Relaxed structures from a DFT study of perovskite SrTiO3 with 1 La for Sr and 1 Al for Ti in 4 formula units; lowest arrangement found, (001) film at +2% biaxial strain

They can include metastable forms, forms that only their symmetry keeps from distorting, and reference structures, such as a clean host or a free molecule. Many lattices were held, and may come from another functional. Learned potentials proposed many of the starting structures, and made any amorphous part.

A crystal, started in the perovskite structure (1 Al, 1 La, 12 O, 3 Sr and 3 Ti atoms), relaxed in PBEsol while clamped as a (001) film:
20
Lattice="3.937 3.937 0 3.937 -3.937 0 0.0062 -0.014 -7.6206" pbc="T T T"
O 5.697 -2.13 -7.594
O 2.125 -1.909 -7.619
O 6.017 -0.049 -5.789
O 3.934 1.807 -5.849
Ti 5.84 -1.924 -5.703
Ti 5.833 1.995 -5.723
O 1.886 -0.039 -5.551
O 3.943 -1.843 -5.456
Sr 7.828 0.018 -3.755
O 5.678 1.782 -3.778
O 2.179 2.006 -3.8
La 3.866 0.063 -3.72
O 3.907 -1.948 -2.102
O 1.983 -0.034 -2.037
Ti 5.87 -1.952 -1.879
Al 5.87 1.963 -1.892
O 5.851 -0.015 -1.821
O 3.916 1.942 -1.745
Sr 7.834 -0.012 -0.052
Sr 3.879 -0.007 -0.029

A crystal, started in the perovskite structure (1 Al, 1 La, 12 O, 3 Sr and 3 Ti atoms), relaxed in r2SCAN+rVV10 while clamped as a (001) film:
20
Lattice="3.9425 3.9425 0 3.9425 -3.9425 0 0.0034 -0.008 -7.6319" pbc="T T T"
O 5.73 -2.119 -7.608
O 5.966 -0.041 -5.792
O 3.928 1.86 -5.832
Ti 5.86 -1.934 -5.714
Ti 5.855 1.997 -5.733
O 1.919 -0.031 -5.567
O 3.938 -1.888 -5.504
Sr 7.846 0.01 -3.759
O 5.713 1.806 -3.78
O 2.13 2.023 -3.805
La 3.892 0.046 -3.725
O 3.906 -1.953 -2.072
O 1.983 -0.033 -2.03
Ti 5.882 -1.959 -1.88
Al 5.88 1.968 -1.894
O 5.858 -0.01 -1.827
O 3.923 1.947 -1.777
O 2.087 -1.899 -0.002
Sr 3.893 -0.004 -0.024
Sr 7.847 -0.006 -0.049

A crystal, started in the perovskite structure (1 Al, 1 La, 12 O, 3 Sr and 3 Ti atoms), relaxed in LDA while clamped as a (001) film:
20
Lattice="3.9019 3.9019 0 3.9019 -3.9019 0 0.0042 -0.0122 -7.5511" pbc="T T T"
O 5.601 -2.068 -7.526
O 3.88 1.852 -5.832
Ti 5.814 -1.938 -5.653
O 5.9 -0.031 -5.699
Ti 5.809 1.957 -5.672
O 1.895 -0.02 -5.531
O 3.89 -1.856 -5.386
O 2.171 1.972 -3.764
La 3.857 0.037 -3.691
Sr 7.772 0.001 -3.722
O 5.591 1.817 -3.743
O 3.865 -1.921 -2.107
O 1.953 -0.028 -1.985
Ti 5.828 -1.949 -1.861
Al 5.821 1.943 -1.874
O 5.801 -0.008 -1.834
O 3.877 1.924 -1.702
O 2.121 -1.901 -0.001
Sr 3.865 -0.02 -0.023
Sr 7.767 -0.017 -0.044
